Relaxed structures from a DFT study of SiH2(NEt2)2 adsorbed on bare C54-TiSi2(001)

They can include metastable forms and reference structures, such as a clean host or a free molecule. Learned potentials proposed many of the starting structures, and made any amorphous part.

A slab (C8H22N2Si65Ti32), relaxed in r2SCAN+rVV10 with the first 48 atoms held:
129
Lattice="12.5473 0 0 -1.763 12.492 0 0 0 30" pbc="T T F"
Si 4.962 0.254 5
Ti 2.242 0.781 5
Si 12.07 1.307 5
Si 9.447 1.816 5
Ti 6.727 2.342 5
Si 4.008 2.869 5
Si 1.384 3.377 5
Ti 11.212 3.904 5
Si 8.493 4.43 5
Si 5.869 4.939 5
Ti 3.15 5.465 5
Si 0.43 5.992 5
Si 10.354 6.5 5
Ti 7.635 7.027 5
Si 4.915 7.553 5
Si 2.292 8.062 5
Ti -0.428 8.588 5
Si 9.4 9.115 5
Si 6.776 9.623 5
Ti 4.057 10.15 5
Si 1.337 10.676 5
Si -1.286 11.184 5
Ti 8.542 11.711 5
Si 5.822 12.238 5
Ti 0 0 7.127
Si 9.828 0.527 7.127
Si 7.204 1.035 7.127
Ti 4.485 1.562 7.127
Si 1.765 2.088 7.127
Si 11.689 2.596 7.127
Ti 8.97 3.123 7.127
Si 6.25 3.65 7.127
Si 3.627 4.158 7.127
Ti 0.907 4.684 7.127
Si 10.735 5.211 7.127
Si 8.112 5.719 7.127
Ti 5.392 6.246 7.127
Si 2.673 6.773 7.127
Si 0.049 7.281 7.127
Ti 9.877 7.808 7.127
Si 7.157 8.334 7.127
Si 4.534 8.842 7.127
Ti 1.815 9.369 7.127
Si -0.905 9.896 7.127
Si 9.019 10.404 7.127
Ti 6.299 10.931 7.127
Si 3.58 11.457 7.127
Si 0.956 11.965 7.127
Ti 2.711 3.126 9.241
Ti -0.879 6.235 9.246
Ti 8.083 9.368 9.244
Si 9.868 11.441 9.241
Ti 4.496 12.484 9.239
Si 3.529 0.576 9.282
Si 0.895 1.101 9.288
Si 8.054 2.023 9.291
Si 5.443 2.558 9.27
Si -0.028 3.652 9.33
Si 9.911 4.151 9.289
Ti 7.197 4.677 9.319
Si 4.484 5.19 9.257
Si 1.844 5.677 9.277
Si 8.937 6.814 9.29
Si 6.308 7.308 9.257
Ti 3.603 7.811 9.338
Si 0.902 8.306 9.261
Si 10.82 8.793 9.291
Si 5.356 9.937 9.287
Si 2.725 10.431 9.256
Ti 0.02 10.938 9.324
Si 7.228 11.959 9.333
Ti 10.753 1.568 9.389
Si 11.253 0.027 11.367
Si 5.792 1.259 11.372
Si 3.187 1.906 11.426
Si 7.759 3.241 11.36
Ti 5.024 3.875 11.379
Si 2.258 4.398 11.385
Si -0.496 5.01 11.432
Ti 9.354 5.493 11.386
Si 6.668 6.168 11.374
Si 4.129 6.309 11.384
Ti 1.419 6.986 11.386
Si 8.539 8.161 11.445
Ti 5.783 8.62 11.393
Si 3.065 9.311 11.383
Si 0.526 9.44 11.381
Ti 10.399 10.113 11.378
Si 7.652 10.569 11.439
Si 4.955 11.234 11.419
Ti 2.188 11.75 11.381
Si -0.508 12.404 11.363
Si 11.232 7.432 11.46
Ti 8.507 0.733 11.634
Ti 0.474 2.398 11.64
Si 10.279 2.997 11.625
H 11.189 0.432 13.579
Si 10.675 1.855 13.696
N 8.83 0.991 13.793
N 0.102 2.374 13.801
H 0.704 0.38 13.989
H 6.025 1.093 13.991
H 7.894 2.854 13.963
H 2.158 4.31 13.999
H -0.393 4.399 13.995
H 7.873 11.56 13.989
H 1.965 1.533 14.359
H 6.174 11.655 14.382
C 0.896 1.328 14.499
C 7.959 1.93 14.544
C 7.131 12.176 14.504
C 0.162 3.647 14.563
C 6.56 1.436 14.879
C 1.547 4.179 14.894
H 10.427 2.54 15.001
H 5.988 2.255 15.323
H 1.447 5.152 15.381
H 8.461 2.206 15.481
H -0.392 3.522 15.502
H 6.572 0.615 15.598
H 2.092 3.524 15.575
C 0.602 1.142 15.984
C 7.494 12.232 15.983
H 10.199 0.262 16.148
H 12.089 0.966 16.165
H 1.151 0.27 16.345
H 7.609 11.213 16.356
H 8.494 0.23 16.589
H 0.906 1.997 16.588

A slab (C8H22N2Si65Ti32), relaxed in r2SCAN+rVV10 with the first 48 atoms held:
129
Lattice="12.5473 0 0 -1.763 12.492 0 0 0 30" pbc="T T F"
Si 4.962 0.254 5
Ti 2.242 0.781 5
Si 12.07 1.307 5
Si 9.447 1.816 5
Ti 6.727 2.342 5
Si 4.008 2.869 5
Si 1.384 3.377 5
Ti 11.212 3.904 5
Si 8.493 4.43 5
Si 5.869 4.939 5
Ti 3.15 5.465 5
Si 0.43 5.992 5
Si 10.354 6.5 5
Ti 7.635 7.027 5
Si 4.915 7.553 5
Si 2.292 8.062 5
Ti -0.428 8.588 5
Si 9.4 9.115 5
Si 6.776 9.623 5
Ti 4.057 10.15 5
Si 1.337 10.676 5
Si -1.286 11.184 5
Ti 8.542 11.711 5
Si 5.822 12.238 5
Ti 0 0 7.127
Si 9.828 0.527 7.127
Si 7.204 1.035 7.127
Ti 4.485 1.562 7.127
Si 1.765 2.088 7.127
Si 11.689 2.596 7.127
Ti 8.97 3.123 7.127
Si 6.25 3.65 7.127
Si 3.627 4.158 7.127
Ti 0.907 4.684 7.127
Si 10.735 5.211 7.127
Si 8.112 5.719 7.127
Ti 5.392 6.246 7.127
Si 2.673 6.773 7.127
Si 0.049 7.281 7.127
Ti 9.877 7.808 7.127
Si 7.157 8.334 7.127
Si 4.534 8.842 7.127
Ti 1.815 9.369 7.127
Si -0.905 9.896 7.127
Si 9.019 10.404 7.127
Ti 6.299 10.931 7.127
Si 3.58 11.457 7.127
Si 0.956 11.965 7.127
Ti 6.265 0.006 9.247
Si 8.049 2.064 9.238
Ti 2.679 3.123 9.241
Ti -0.867 6.253 9.241
Ti 8.096 9.359 9.242
Si 3.54 0.577 9.29
Si 0.905 1.064 9.258
Ti 10.75 1.565 9.322
Si 5.417 2.589 9.336
Si -0.049 3.703 9.285
Si 9.891 4.208 9.301
Si 4.473 5.164 9.31
Si 1.864 5.67 9.288
Si 8.942 6.781 9.345
Si 6.325 7.286 9.259
Ti 3.615 7.806 9.311
Si 0.91 8.305 9.258
Si 10.823 8.791 9.292
Si 5.354 9.945 9.287
Si 2.723 10.434 9.259
Ti 0.027 10.931 9.339
Si 9.878 11.423 9.259
Si 7.247 11.913 9.28
Ti 7.186 4.667 9.351
Si 11.281 0.072 11.376
Ti 8.597 0.75 11.36
Si 5.88 1.232 11.443
Si 3.126 1.9 11.432
Ti 0.37 2.384 11.385
Si 10.206 3.002 11.386
Si 7.671 3.2 11.41
Si 2.241 4.343 11.43
Si -0.435 5.036 11.424
Si 6.688 6.089 11.418
Si 4.141 6.399 11.39
Ti 1.439 6.991 11.392
Si 11.232 7.469 11.444
Ti 5.767 8.606 11.377
Si 3.091 9.286 11.371
Si 0.551 9.425 11.382
Ti 10.392 10.107 11.39
Si 7.629 10.571 11.44
Si 4.975 11.285 11.441
Ti 2.213 11.753 11.389
Si -0.491 12.443 11.387
Si 8.463 8.158 11.45
Ti 4.925 3.868 11.617
Ti 9.423 5.508 11.618
H 7.517 3.696 12.911
Si 6.977 5.243 13.548
N 5.543 4.123 13.958
N 8.79 5.285 13.969
H 4.162 1.735 14.08
H 6.628 2.334 14.079
H 9.081 3.215 14.077
H 11.371 4.312 14.053
H 4.315 5.805 14.147
H 8.662 7.365 14.174
H 6.551 6.421 14.387
H 3.521 4.294 14.517
H 10.236 6.705 14.54
C 5.899 2.873 14.689
C 9.313 4.09 14.688
C 4.45 4.854 14.665
C 9.164 6.541 14.685
C 4.728 1.953 14.988
C 10.805 4.12 14.967
H 5.111 1.009 15.382
H 11.114 3.148 15.359
H 6.402 3.129 15.632
H 8.774 3.967 15.637
H 4.042 2.37 15.725
H 11.081 4.878 15.701
C 4.677 5.115 16.147
C 8.822 6.581 16.168
H 5.611 5.653 16.314
H 7.761 6.387 16.335
H 3.864 5.735 16.528
H 9.043 7.576 16.558
H 4.699 4.199 16.738
H 9.397 5.863 16.753

A slab (C8H22N2Si65Ti32), relaxed in r2SCAN+rVV10 with the first 48 atoms held:
129
Lattice="12.5473 0 0 -1.763 12.492 0 0 0 30" pbc="T T F"
Si 4.962 0.254 5
Ti 2.242 0.781 5
Si 12.07 1.307 5
Si 9.447 1.816 5
Ti 6.727 2.342 5
Si 4.008 2.869 5
Si 1.384 3.377 5
Ti 11.212 3.904 5
Si 8.493 4.43 5
Si 5.869 4.939 5
Ti 3.15 5.465 5
Si 0.43 5.992 5
Si 10.354 6.5 5
Ti 7.635 7.027 5
Si 4.915 7.553 5
Si 2.292 8.062 5
Ti -0.428 8.588 5
Si 9.4 9.115 5
Si 6.776 9.623 5
Ti 4.057 10.15 5
Si 1.337 10.676 5
Si -1.286 11.184 5
Ti 8.542 11.711 5
Si 5.822 12.238 5
Ti 0 0 7.127
Si 9.828 0.527 7.127
Si 7.204 1.035 7.127
Ti 4.485 1.562 7.127
Si 1.765 2.088 7.127
Si 11.689 2.596 7.127
Ti 8.97 3.123 7.127
Si 6.25 3.65 7.127
Si 3.627 4.158 7.127
Ti 0.907 4.684 7.127
Si 10.735 5.211 7.127
Si 8.112 5.719 7.127
Ti 5.392 6.246 7.127
Si 2.673 6.773 7.127
Si 0.049 7.281 7.127
Ti 9.877 7.808 7.127
Si 7.157 8.334 7.127
Si 4.534 8.842 7.127
Ti 1.815 9.369 7.127
Si -0.905 9.896 7.127
Si 9.019 10.404 7.127
Ti 6.299 10.931 7.127
Si 3.58 11.457 7.127
Si 0.956 11.965 7.127
Ti 2.686 3.118 9.243
Ti 8.099 9.369 9.238
Ti 4.509 12.489 9.238
Si 3.545 0.58 9.287
Si 0.912 1.067 9.262
Ti 10.767 1.558 9.313
Si 8.064 2.053 9.252
Si 5.435 2.572 9.303
Si -0.057 3.702 9.29
Si 9.873 4.197 9.298
Ti 7.175 4.686 9.28
Si 4.489 5.167 9.288
Si 1.862 5.667 9.292
Ti -0.868 6.24 9.255
Si 8.928 6.78 9.329
Si 6.298 7.314 9.268
Ti 3.609 7.801 9.345
Si 0.908 8.295 9.262
Si 10.82 8.781 9.288
Si 5.364 9.942 9.313
Si 2.733 10.43 9.259
Si 9.874 11.436 9.263
Si 7.243 11.932 9.3
Ti 0.029 10.928 9.36
Si 7.714 3.272 11.323
Si 11.274 0.072 11.398
Ti 8.591 0.784 11.439
Si 5.864 1.225 11.406
Ti 0.38 2.394 11.396
Si 10.244 2.991 11.378
Si 6.69 6.127 11.362
Si 4.154 6.308 11.396
Ti 1.441 6.975 11.397
Si 8.517 8.179 11.428
Ti 5.807 8.617 11.444
Si 3.105 9.326 11.39
Si 0.582 9.407 11.391
Ti 10.405 10.101 11.374
Si 7.667 10.612 11.419
Ti 2.204 11.762 11.381
Si -0.51 12.453 11.394
Si 3.124 1.921 11.46
Ti 5.042 3.849 11.512
Si 2.308 4.314 11.458
Si -0.457 5.022 11.452
Si 11.138 7.443 11.456
Si 4.951 11.313 11.463
Ti 9.184 5.42 11.596
H 5.985 4.053 13.238
H 9.018 5.473 13.454
H 5.456 7.792 13.475
Si 7.483 4.744 13.572
H 8.487 1.597 13.667
H 6.764 1.974 13.861
H 6.455 9.257 13.923
H 8.048 7.49 14.002
H 10.778 3.783 14.303
C 6.061 8.29 14.259
C 7.719 2.047 14.382
N 7.986 3.429 14.636
N 6.846 5.946 14.663
C 7.199 7.349 14.674
H 10.459 2.184 14.981
H 5.347 8.488 15.06
C 10.438 3.255 15.196
H 4.798 6.075 15.172
H 7.356 0.147 15.299
H 5.548 4.506 15.391
C 5.72 5.578 15.513
C 7.674 1.145 15.607
C 9.045 3.726 15.601
H 7.55 7.649 15.672
H 9.056 4.809 15.751
H 11.15 3.449 16.002
H 8.644 1.053 16.097
H 6.955 1.531 16.333
H 8.776 3.29 16.571
C 5.949 5.876 16.99
H 6.041 6.947 17.184
H 6.861 5.388 17.339
H 5.11 5.506 17.581

A slab (C8H22N2Si65Ti32), relaxed in r2SCAN+rVV10 with the first 48 atoms held:
129
Lattice="12.5473 0 0 -1.763 12.492 0 0 0 30" pbc="T T F"
Si 4.962 0.254 5
Ti 2.242 0.781 5
Si 12.07 1.307 5
Si 9.447 1.816 5
Ti 6.727 2.342 5
Si 4.008 2.869 5
Si 1.384 3.377 5
Ti 11.212 3.904 5
Si 8.493 4.43 5
Si 5.869 4.939 5
Ti 3.15 5.465 5
Si 0.43 5.992 5
Si 10.354 6.5 5
Ti 7.635 7.027 5
Si 4.915 7.553 5
Si 2.292 8.062 5
Ti -0.428 8.588 5
Si 9.4 9.115 5
Si 6.776 9.623 5
Ti 4.057 10.15 5
Si 1.337 10.676 5
Si -1.286 11.184 5
Ti 8.542 11.711 5
Si 5.822 12.238 5
Ti 0 0 7.127
Si 9.828 0.527 7.127
Si 7.204 1.035 7.127
Ti 4.485 1.562 7.127
Si 1.765 2.088 7.127
Si 11.689 2.596 7.127
Ti 8.97 3.123 7.127
Si 6.25 3.65 7.127
Si 3.627 4.158 7.127
Ti 0.907 4.684 7.127
Si 10.735 5.211 7.127
Si 8.112 5.719 7.127
Ti 5.392 6.246 7.127
Si 2.673 6.773 7.127
Si 0.049 7.281 7.127
Ti 9.877 7.808 7.127
Si 7.157 8.334 7.127
Si 4.534 8.842 7.127
Ti 1.815 9.369 7.127
Si -0.905 9.896 7.127
Si 9.019 10.404 7.127
Ti 6.299 10.931 7.127
Si 3.58 11.457 7.127
Si 0.956 11.965 7.127
Si 8.059 2.051 9.238
Ti 2.679 3.117 9.241
Si 4.478 5.16 9.244
Ti -0.872 6.253 9.246
Si 3.543 0.577 9.291
Si 0.905 1.074 9.255
Ti 10.755 1.578 9.342
Si 5.421 2.539 9.296
Si -0.056 3.71 9.286
Si 9.869 4.215 9.272
Ti 7.166 4.679 9.334
Si 1.827 5.673 9.293
Si 8.933 6.804 9.304
Si 6.308 7.336 9.273
Ti 3.602 7.801 9.335
Si 0.915 8.304 9.258
Si 10.835 8.798 9.293
Ti 8.092 9.381 9.253
Si 5.373 9.916 9.327
Si 2.743 10.419 9.266
Si 9.884 11.433 9.27
Si 7.245 11.944 9.262
Ti 4.514 12.481 9.257
Ti 0.036 10.934 9.352
Si 7.688 3.154 11.32
Si 6.405 6.078 11.306
Si 11.31 0.081 11.389
Ti 8.6 0.76 11.388
Si 3.078 1.905 11.449
Ti 0.348 2.397 11.382
Si 10.234 3.099 11.399
Ti 4.949 3.822 11.407
Si 3.933 6.198 11.36
Ti 1.392 6.98 11.395
Si 8.726 8.184 11.38
Si 3.161 9.318 11.395
Si 0.62 9.43 11.388
Ti 10.489 10.145 11.411
Si 7.624 10.726 11.352
Ti 2.21 11.755 11.388
Si -0.473 12.482 11.394
Si 5.868 1.198 11.469
Si 2.24 4.259 11.492
Si -0.508 5.051 11.467
Ti 9.269 5.525 11.476
Si 11.211 7.426 11.466
Ti 5.944 8.598 11.51
Si 4.952 11.324 11.507
H 8.611 5.913 13.223
H 6.344 8.273 13.333
Si 7.495 7.099 13.432
H 10.444 9.289 13.471
H 5.427 4.453 13.586
H 7.195 4.266 13.677
H 7.888 9.867 13.908
H 9.997 10.991 13.948
H 4.002 7.239 14.136
C 6.338 4.64 14.245
C 10.017 9.941 14.258
N 6.542 6.034 14.484
N 8.458 8.003 14.583
C 8.61 9.441 14.611
H 3.797 5.641 14.858
C 4.163 6.653 15.045
H 10.417 7.413 15.121
H 10.723 9.861 15.087
H 6.125 2.724 15.183
H 9.168 6.2 15.312
C 5.636 6.667 15.44
C 9.375 7.264 15.442
C 6.162 3.773 15.482
H 5.971 7.699 15.571
H 8.338 9.839 15.598
H 3.555 7.087 15.842
H 5.242 3.999 16.021
H 7.005 3.912 16.163
H 5.756 6.185 16.419
C 9.234 7.615 16.919
H 9.513 8.651 17.124
H 8.204 7.469 17.25
H 9.885 6.975 17.519

A slab (C8H22N2Si65Ti32), relaxed in rev-vdW-DF2 with the first 48 atoms held:
129
Lattice="12.6175 0 0 -1.7729 12.5619 0 0 0 30.168" pbc="T T F"
Si 4.99 0.255 5.028
Ti 2.255 0.785 5.028
Si 12.138 1.314 5.028
Si 9.5 1.826 5.028
Ti 6.765 2.355 5.028
Si 4.03 2.885 5.028
Si 1.392 3.396 5.028
Ti 11.275 3.926 5.028
Si 8.541 4.455 5.028
Si 5.902 4.967 5.028
Ti 3.168 5.496 5.028
Si 0.432 6.026 5.028
Si 10.412 6.536 5.028
Ti 7.678 7.066 5.028
Si 4.942 7.595 5.028
Si 2.305 8.107 5.028
Ti -0.43 8.636 5.028
Si 9.453 9.166 5.028
Si 6.814 9.677 5.028
Ti 4.08 10.207 5.028
Si 1.344 10.736 5.028
Si -1.293 11.247 5.028
Ti 8.59 11.777 5.028
Si 5.855 12.306 5.028
Ti 0 0 7.167
Si 9.883 0.53 7.167
Si 7.244 1.041 7.167
Ti 4.51 1.571 7.167
Si 1.775 2.1 7.167
Si 11.755 2.611 7.167
Ti 9.02 3.141 7.167
Si 6.285 3.67 7.167
Si 3.647 4.181 7.167
Ti 0.912 4.71 7.167
Si 10.795 5.24 7.167
Si 8.157 5.751 7.167
Ti 5.422 6.281 7.167
Si 2.688 6.811 7.167
Si 0.049 7.322 7.167
Ti 9.932 7.852 7.167
Si 7.197 8.381 7.167
Si 4.559 8.892 7.167
Ti 1.825 9.421 7.167
Si -0.91 9.951 7.167
Si 9.069 10.462 7.167
Ti 6.334 10.992 7.167
Si 3.6 11.521 7.167
Si 0.961 12.032 7.167
Si 3.567 0.553 9.316
Si 0.899 1.085 9.348
Si 5.456 2.596 9.303
Ti 2.724 3.145 9.331
Si 9.953 4.181 9.328
Si 4.501 5.243 9.311
Si 1.834 5.742 9.313
Ti 11.729 6.277 9.301
Si 8.993 6.843 9.337
Si 6.348 7.33 9.314
Si 0.9 8.373 9.316
Si 10.874 8.849 9.339
Ti 8.133 9.414 9.3
Si 5.404 9.965 9.328
Si 2.75 10.466 9.311
Si 9.935 11.501 9.286
Ti 4.525 12.552 9.322
Ti 10.815 1.579 9.422
Si 8.104 2.054 9.358
Si -0.017 3.67 9.377
Ti 7.232 4.702 9.352
Ti 3.623 7.855 9.368
Ti 0.027 10.998 9.352
Si 7.26 12.027 9.382
Si 11.314 0.051 11.407
Si 5.835 1.383 11.41
Si 7.788 3.315 11.443
Ti 4.995 3.914 11.421
Si 2.185 4.526 11.42
Ti 9.423 5.512 11.443
Si 6.714 6.132 11.441
Ti 1.385 7.057 11.443
Si 0.519 9.568 11.447
Ti 10.444 10.18 11.436
Ti 2.257 11.794 11.427
Si -0.484 12.421 11.435
Si 3.229 1.781 11.454
Si -0.504 5.016 11.487
Si 4.13 6.401 11.457
Si 11.268 7.501 11.518
Si 8.621 8.176 11.502
Ti 5.855 8.641 11.451
Si 3.101 9.299 11.454
Si 7.699 10.647 11.495
Si 5.047 11.208 11.461
Ti 8.56 0.75 11.683
Ti 0.478 2.39 11.68
Si 10.349 2.966 11.658
H 11.248 0.42 13.753
Si 10.735 1.847 13.751
N 0.139 2.372 13.843
N 8.853 0.99 13.85
H 0.71 0.359 14.028
H 6.041 1.108 14.016
H 7.924 2.869 14.012
H 2.234 4.261 14.014
H -0.33 4.415 14.019
H 7.892 11.622 14.037
H 2.001 1.497 14.402
H 6.181 11.712 14.435
C 0.919 1.311 14.544
C 7.981 1.937 14.598
C 0.217 3.652 14.599
C 7.145 12.24 14.559
C 6.571 1.448 14.919
C 1.617 4.165 14.921
H 10.481 2.598 15.03
H 5.991 2.276 15.357
H 1.542 5.161 15.384
H 8.48 2.216 15.546
H -0.344 3.547 15.547
H 6.569 0.62 15.642
H 2.154 3.511 15.624
C 0.626 1.126 16.034
C 7.51 12.29 16.044
H 10.232 0.253 16.214
H 12.175 0.95 16.219
H 1.177 0.245 16.396
H 7.626 11.26 16.413
H 0.937 1.985 16.643
H 8.513 0.216 16.658

A slab (C8H22N2Si65Ti32), relaxed in vdW-DF2 with the first 48 atoms held:
129
Lattice="12.8861 0 0 -1.8106 12.8293 0 0 0 30.81" pbc="T T F"
Si 5.096 0.261 5.135
Ti 2.303 0.802 5.135
Si 12.396 1.342 5.135
Si 9.702 1.865 5.135
Ti 6.909 2.405 5.135
Si 4.116 2.946 5.135
Si 1.421 3.468 5.135
Ti 11.515 4.009 5.135
Si 8.722 4.55 5.135
Si 6.028 5.072 5.135
Ti 3.235 5.613 5.135
Si 0.442 6.154 5.135
Si 10.634 6.676 5.135
Ti 7.841 7.217 5.135
Si 5.048 7.757 5.135
Si 2.354 8.28 5.135
Ti -0.44 8.82 5.135
Si 9.654 9.361 5.135
Si 6.959 9.883 5.135
Ti 4.166 10.424 5.135
Si 1.373 10.964 5.135
Si -1.321 11.486 5.135
Ti 8.773 12.027 5.135
Si 5.979 12.568 5.135
Ti 0 0 7.319
Si 10.093 0.541 7.319
Si 7.399 1.063 7.319
Ti 4.606 1.604 7.319
Si 1.813 2.144 7.319
Si 12.005 2.666 7.319
Ti 9.212 3.207 7.319
Si 6.419 3.749 7.319
Si 3.725 4.27 7.319
Ti 0.931 4.811 7.319
Si 11.025 5.352 7.319
Si 8.331 5.873 7.319
Ti 5.538 6.415 7.319
Si 2.745 6.956 7.319
Si 0.05 7.478 7.319
Ti 10.144 8.019 7.319
Si 7.35 8.559 7.319
Si 4.656 9.081 7.319
Ti 1.864 9.622 7.319
Si -0.929 10.163 7.319
Si 9.262 10.685 7.319
Ti 6.469 11.226 7.319
Si 3.677 11.766 7.319
Si 0.982 12.288 7.319
Si 3.64 0.536 9.449
Si 10.197 4.271 9.424
Si 8.198 2.154 9.541
Si 5.627 2.603 9.522
Ti 2.822 3.192 9.506
Si 0.054 3.642 9.544
Ti 7.396 4.791 9.533
Si 4.618 5.402 9.496
Si 1.809 5.862 9.464
Ti -0.889 6.412 9.538
Si 6.573 7.38 9.506
Ti 3.697 8.02 9.504
Si 11.071 9.079 9.455
Si 5.683 10.115 9.496
Si 2.704 10.713 9.452
Ti 0.005 11.237 9.55
Si 10.202 11.809 9.484
Si 7.249 12.385 9.549
Si 0.898 1.121 9.597
Ti 11.022 1.655 9.588
Si 9.162 6.992 9.552
Si 0.98 8.634 9.557
Ti 8.322 9.616 9.627
Ti 4.608 12.803 9.599
Si 4.127 10.226 11.337
Si 8.744 12.201 11.414
Ti 4.853 3.947 11.542
Si 3.25 1.598 11.573
Si 8.47 3.5 11.623
Si 2.276 4.732 11.571
Si -0.326 4.883 11.649
Ti 9.983 5.613 11.552
Ti 1.284 7.145 11.594
Si 11.642 8.061 11.613
Ti 6.112 8.668 11.62
Ti 10.649 10.417 11.585
Ti 2.247 12.017 11.611
Si 4.006 6.598 11.654
Si 0.704 9.755 11.746
Si -0.796 12.697 11.67
Si 5.718 1.5 11.799
Si 6.434 6.055 11.771
Ti 8.574 0.944 11.927
Si 9.178 8.062 11.895
Si 10.934 2.864 11.998
Ti 0.825 2.503 12.107
Si 8.127 10.05 12.51
Si 4.741 12.262 12.495
N 1.16 2.55 14.092
Si 10.725 1.906 14.151
H 1.49 0.485 14.294
H 11.532 0.674 14.307
H 0.721 4.598 14.303
N 8.99 1.318 14.386
H 8.168 3.27 14.398
H 3.246 4.402 14.484
H 6.154 1.708 14.592
H 7.711 12.113 14.605
C 1.692 1.387 14.87
H 2.788 1.468 14.947
C 1.18 3.805 14.895
C 8.175 2.41 15.073
H 6.089 12.483 15.135
C 8.93 0.013 15.16
H 11.02 2.827 15.29
C 2.586 4.265 15.347
C 6.729 2.053 15.45
H 6.245 2.953 15.842
H 0.544 3.686 15.782
H 2.511 5.223 15.87
H 8.703 2.729 15.98
H 3.057 3.549 16.023
H 6.68 1.288 16.227
H 0.026 1.131 16.273
C 1.116 1.187 16.29
C 9.431 0.068 16.617
H 1.498 0.245 16.69
H 10.474 0.386 16.68
H 1.408 1.981 16.98
H 7.554 11.895 17.048
H 8.832 0.736 17.239

A slab (C8H22N2Si65Ti32), relaxed in optB88-vdW with the first 48 atoms held:
129
Lattice="12.6778 0 0 -1.7814 12.6219 0 0 0 30.312" pbc="T T F"
Si 5.014 0.257 5.052
Ti 2.265 0.789 5.052
Si 12.195 1.321 5.052
Si 9.545 1.835 5.052
Ti 6.797 2.366 5.052
Si 4.05 2.899 5.052
Si 1.398 3.412 5.052
Ti 11.329 3.945 5.052
Si 8.581 4.476 5.052
Si 5.93 4.99 5.052
Ti 3.183 5.522 5.052
Si 0.434 6.054 5.052
Si 10.462 6.568 5.052
Ti 7.714 7.1 5.052
Si 4.966 7.632 5.052
Si 2.316 8.146 5.052
Ti -0.433 8.677 5.052
Si 9.498 9.21 5.052
Si 6.847 9.723 5.052
Ti 4.099 10.256 5.052
Si 1.351 10.787 5.052
Si -1.299 11.3 5.052
Ti 8.631 11.833 5.052
Si 5.883 12.365 5.052
Ti 0 0 7.201
Si 9.93 0.532 7.201
Si 7.279 1.046 7.201
Ti 4.532 1.578 7.201
Si 1.783 2.11 7.201
Si 11.811 2.623 7.201
Ti 9.063 3.156 7.201
Si 6.315 3.688 7.201
Si 3.665 4.201 7.201
Ti 0.916 4.733 7.201
Si 10.847 5.265 7.201
Si 8.196 5.779 7.201
Ti 5.448 6.311 7.201
Si 2.701 6.843 7.201
Si 0.049 7.357 7.201
Ti 9.98 7.889 7.201
Si 7.231 8.421 7.201
Si 4.581 8.934 7.201
Ti 1.834 9.466 7.201
Si -0.914 9.999 7.201
Si 9.113 10.512 7.201
Ti 6.364 11.045 7.201
Si 3.617 11.576 7.201
Si 0.966 12.089 7.201
Ti 2.741 3.158 9.334
Si 4.539 5.252 9.348
Ti -0.889 6.3 9.335
Ti 8.168 9.461 9.332
Si 2.746 10.531 9.348
Si 9.984 11.558 9.322
Ti 4.542 12.613 9.33
Si 3.571 0.585 9.368
Si 0.894 1.113 9.385
Si 8.148 2.043 9.388
Si 5.497 2.581 9.355
Si -0.022 3.686 9.425
Si 10.005 4.197 9.366
Ti 7.271 4.725 9.417
Si 1.851 5.734 9.365
Si 9.036 6.889 9.381
Si 6.367 7.378 9.351
Ti 3.641 7.892 9.436
Si 0.918 8.398 9.355
Si 10.926 8.877 9.383
Si 5.42 10.043 9.377
Ti 0.022 11.051 9.417
Si 7.293 12.082 9.431
Ti 10.864 1.587 9.479
Si 11.356 0.013 11.454
Si 5.84 1.283 11.481
Si 3.244 1.913 11.539
Si 7.856 3.272 11.469
Ti 5.078 3.916 11.456
Si 2.259 4.456 11.491
Si -0.511 5.054 11.543
Ti 9.449 5.538 11.468
Si 6.735 6.239 11.496
Si 4.169 6.365 11.503
Ti 1.422 7.058 11.471
Ti 5.846 8.709 11.478
Si 3.092 9.412 11.502
Si 0.528 9.536 11.499
Ti 10.51 10.223 11.462
Si 5.024 11.347 11.535
Ti 2.21 11.87 11.46
Si -0.518 12.536 11.471
Si 11.341 7.484 11.594
Si 8.654 8.246 11.568
Si 7.73 10.659 11.557
Ti 8.586 0.745 11.741
Ti 0.492 2.424 11.745
Si 10.394 3.018 11.749
H 11.292 0.464 13.786
Si 10.785 1.886 13.832
N 8.899 1.02 13.913
N 0.12 2.411 13.919
H 0.714 0.403 14.095
H 6.08 1.127 14.101
H 7.957 2.893 14.07
H 2.203 4.335 14.105
H -0.354 4.451 14.109
H 7.917 11.705 14.102
H 1.988 1.551 14.474
H 6.213 11.809 14.508
C 0.914 1.349 14.614
C 7.178 12.326 14.625
C 8.021 1.968 14.661
C 0.196 3.691 14.683
C 6.613 1.478 14.994
C 1.593 4.212 15.008
H 10.536 2.587 15.134
H 6.036 2.306 15.428
H 1.505 5.193 15.494
H 8.521 2.252 15.602
H -0.362 3.577 15.628
H 6.618 0.66 15.724
H 2.139 3.552 15.692
C 0.624 1.148 16.105
C 7.553 12.37 16.109
H 10.297 0.244 16.271
H 12.242 0.945 16.289
H 1.196 0.28 16.46
H 7.641 11.341 16.479
H 8.585 0.259 16.724
H 0.915 2.008 16.717

The free adsorbate (C8H22N2Si), relaxed in optB88-vdW:
33
C8H22N2Si
Si 0.758 1.046 -0.43
H 1.263 1.204 -1.825
H 1.2 2.182 0.431
C -2.32 -0.988 -0.156
C -1.775 0.137 -1.041
N -0.959 1.111 -0.313
C -1.691 2.142 0.419
C -2.221 3.273 -0.468
H -1.496 -1.57 0.273
H -2.921 -0.588 0.669
H -2.957 -1.666 -0.738
H -1.164 -0.302 -1.844
H -2.609 0.651 -1.545
H -2.529 1.68 0.967
H -1.023 2.566 1.18
H -2.885 2.891 -1.253
H -1.391 3.798 -0.955
H -2.79 4 0.126
C 1.468 -2.571 -1.311
C 2.217 -1.337 -0.797
N 1.405 -0.475 0.059
C 1.187 -0.943 1.429
C 2.393 -0.732 2.35
H 0.609 -2.271 -1.923
H 1.096 -3.19 -0.486
H 2.129 -3.196 -1.925
H 3.125 -1.657 -0.259
H 2.565 -0.745 -1.653
H 0.316 -0.41 1.838
H 0.907 -2.009 1.424
H 3.276 -1.267 1.983
H 2.644 0.334 2.413
H 2.176 -1.098 3.361
